Relaxed structures: P63/mmc Ti2AlN(0001) on Im-3m Li(100)

5 cells of Ti2AlN(0001) on 3 of Li(100), with [1-100] along [01-1]; the film is strained by −0.9% and −4.7% in the plane and +1.7% along its normal. The learned potential PET-MAD placed the film on the substrate, for up to three pairs of terminations. DFT then relaxed up to 6 Å on each side of the interface, with the rest of the substrate held and the rest of the film rigid, and the same atoms of each slab alone.

The interface (10 Al, 21 Li, 10 N and 20 Ti atoms), relaxed in r2SCAN+rVV10:
61
Lattice="3.4739 3.4739 0 -6.9478 3.4739 0 0 0 38.4" pbc="T T F"
Li 0.001 0.014 7.254
Li -3.473 3.488 7.254
Li 0.001 3.488 7.254
Li -1.736 1.748 9.103
Li 1.738 1.748 9.103
Li -1.736 5.222 9.103
Li 0 0.004 10.78
Li -3.474 3.478 10.78
Li 0 3.478 10.78
Li -1.737 1.737 12.466
Li 1.737 1.737 12.466
Li -1.737 5.211 12.466
Li -3.503 6.874 14.228
Li -3.345 3.345 14.432
Li -0.151 3.647 14.434
Li 1.637 1.691 15.275
Li -2.187 1.896 17.037
Li -1.634 4.827 17.027
Li 3.296 3.361 17.234
Li 0.432 2.72 17.384
Li -4.285 3.971 17.383
Ti 1.08 1.115 19.732
Ti -3.785 2.491 19.733
Ti -1.018 3.197 19.733
Ti 1.778 3.896 19.741
Ti -3.085 5.286 19.741
N -0.538 1.58 20.913
N 2.241 2.274 20.909
N -5.4 2.969 20.913
N -2.628 3.661 20.909
N 0.155 4.353 20.909
Ti -2.158 2.045 22.103
Ti 0.622 2.739 22.102
Ti 3.402 3.434 22.105
Ti -4.24 4.128 22.101
Ti -1.461 4.822 22.103
Al 1.109 1.14 24.368
Al -3.754 2.53 24.368
Al -0.975 3.224 24.368
Al 1.804 3.919 24.368
Al -3.059 5.309 24.368
Ti -2.142 2.059 26.6
Ti 0.637 2.754 26.6
Ti 3.416 3.449 26.6
Ti -4.226 4.144 26.6
Ti -1.447 4.839 26.6
N -0.526 1.591 27.792
N 2.253 2.285 27.792
N -5.39 2.98 27.792
N -2.61 3.675 27.792
N 0.169 4.37 27.792
Ti 1.09 1.121 28.985
Ti -3.773 2.511 28.985
Ti -0.994 3.206 28.985
Ti 1.785 3.901 28.985
Ti -3.079 5.29 28.985
Al -2.161 2.038 31.237
Al 0.618 2.733 31.237
Al 3.397 3.428 31.237
Al -4.245 4.123 31.237
Al -1.466 4.817 31.237

The strained slab of P63/mmc Ti2AlN(0001) alone (10 Al, 10 N and 20 Ti atoms), relaxed in r2SCAN+rVV10:
40
Lattice="3.4739 3.4739 0 -6.9478 3.4739 0 0 0 25.6" pbc="T T F"
Ti 1.076 1.108 7.052
Ti -3.788 2.497 7.052
Ti -1.008 3.192 7.052
Ti 1.771 3.887 7.052
Ti -3.093 5.276 7.052
N -0.542 1.575 8.222
N 2.237 2.27 8.222
N -5.406 2.964 8.222
N -2.627 3.659 8.222
N 0.152 4.354 8.222
Ti -2.161 2.041 9.411
Ti 0.618 2.736 9.411
Ti 3.397 3.431 9.411
Ti -4.246 4.125 9.411
Ti -1.466 4.82 9.411
Al 1.103 1.132 11.678
Al -3.76 2.522 11.678
Al -0.981 3.217 11.678
Al 1.798 3.911 11.678
Al -3.066 5.301 11.678
Ti -2.148 2.052 13.91
Ti 0.631 2.746 13.91
Ti 3.41 3.441 13.91
Ti -4.232 4.136 13.91
Ti -1.453 4.831 13.91
N -0.532 1.583 15.102
N 2.247 2.278 15.102
N -5.396 2.972 15.102
N -2.617 3.667 15.102
N 0.162 4.362 15.102
Ti 1.084 1.114 16.295
Ti -3.78 2.503 16.295
Ti -1.001 3.198 16.295
Ti 1.778 3.893 16.295
Ti -3.085 5.282 16.295
Al -2.167 2.031 18.547
Al 0.612 2.725 18.547
Al 3.391 3.42 18.547
Al -4.252 4.115 18.547
Al -1.472 4.81 18.547

The interface (10 Al, 21 Li, 10 N and 20 Ti atoms), relaxed in r2SCAN+rVV10:
61
Lattice="3.4739 3.4739 0 -6.9478 3.4739 0 0 0 38.4" pbc="T T F"
Li 0.001 0.014 7.424
Li -3.473 3.488 7.424
Li 0.001 3.488 7.424
Li -1.736 1.748 9.274
Li 1.738 1.748 9.274
Li -1.736 5.222 9.274
Li 0 0.004 10.95
Li -3.474 3.478 10.95
Li 0 3.478 10.95
Li -1.737 1.737 12.636
Li 1.737 1.737 12.636
Li -1.737 5.211 12.636
Li 0.03 3.4 14.393
Li -3.666 3.68 14.609
Li -3.367 6.837 14.603
Li -1.837 1.78 15.396
Li -5.024 4.966 17.097
Li -2.106 5.516 17.105
Li -0.096 3.51 17.289
Li -0.723 0.675 17.422
Li -2.923 2.874 17.436
Al -2.37 1.229 19.511
Al 0.43 1.948 19.518
Al -4.504 3.329 19.503
Al -1.652 4.03 19.521
Al -3.744 6.042 19.5
Ti -0.768 0.737 21.769
Ti -2.854 2.823 21.77
Ti -0.072 3.519 21.788
Ti -4.935 4.908 21.787
Ti -2.158 5.604 21.786
N -1.236 2.355 22.966
N 1.546 3.051 22.97
N -6.1 3.747 22.969
N -3.318 4.439 22.971
N -0.539 5.137 22.97
Ti 0.381 1.89 24.162
Ti -4.481 3.28 24.163
Ti -1.702 3.974 24.162
Ti 1.077 4.67 24.161
Ti -3.787 6.06 24.164
Al -0.799 0.706 26.42
Al -2.883 2.79 26.42
Al -0.104 3.485 26.42
Al -4.968 4.874 26.42
Al -2.188 5.569 26.42
Ti 0.369 1.871 28.66
Ti -4.495 3.26 28.66
Ti -1.715 3.955 28.66
Ti 1.064 4.65 28.66
Ti -3.8 6.039 28.66
N -1.247 2.339 29.852
N 1.532 3.034 29.852
N -6.11 3.729 29.852
N -3.331 4.424 29.852
N -0.552 5.119 29.852
Ti -0.782 0.715 31.044
Ti -2.866 2.799 31.044
Ti -0.087 3.494 31.044
Ti -4.951 4.884 31.044
Ti -2.172 5.579 31.044

The strained slab of P63/mmc Ti2AlN(0001) alone (10 Al, 10 N and 20 Ti atoms), relaxed in r2SCAN+rVV10:
40
Lattice="3.4739 3.4739 0 -6.9478 3.4739 0 0 0 25.6" pbc="T T F"
Al -2.358 1.244 7.029
Al 0.421 1.939 7.029
Al -4.442 3.328 7.029
Al -1.663 4.023 7.029
Al -3.747 6.107 7.029
Ti -0.754 0.763 9.28
Ti -2.838 2.847 9.28
Ti -0.059 3.542 9.28
Ti -4.922 4.931 9.28
Ti -2.143 5.626 9.28
N -1.22 2.377 10.485
N 1.559 3.072 10.485
N -6.084 3.767 10.485
N -3.305 4.462 10.485
N -0.526 5.156 10.485
Ti -2.385 1.215 11.669
Ti 0.395 1.909 11.669
Ti -4.469 3.299 11.669
Ti -1.69 3.994 11.669
Ti -3.774 6.078 11.669
Al -0.782 0.731 13.922
Al -2.866 2.815 13.922
Al -0.087 3.51 13.922
Al -4.951 4.9 13.922
Al -2.172 5.595 13.922
Ti -2.393 1.201 16.163
Ti 0.386 1.896 16.163
Ti -4.478 3.286 16.163
Ti -1.699 3.98 16.163
Ti -3.783 6.065 16.163
N -1.23 2.365 17.354
N 1.549 3.06 17.354
N -6.094 3.754 17.354
N -3.314 4.449 17.354
N -0.535 5.144 17.354
Ti -0.765 0.741 18.547
Ti -2.85 2.825 18.547
Ti -0.071 3.52 18.547
Ti -4.934 4.909 18.547
Ti -2.155 5.604 18.547
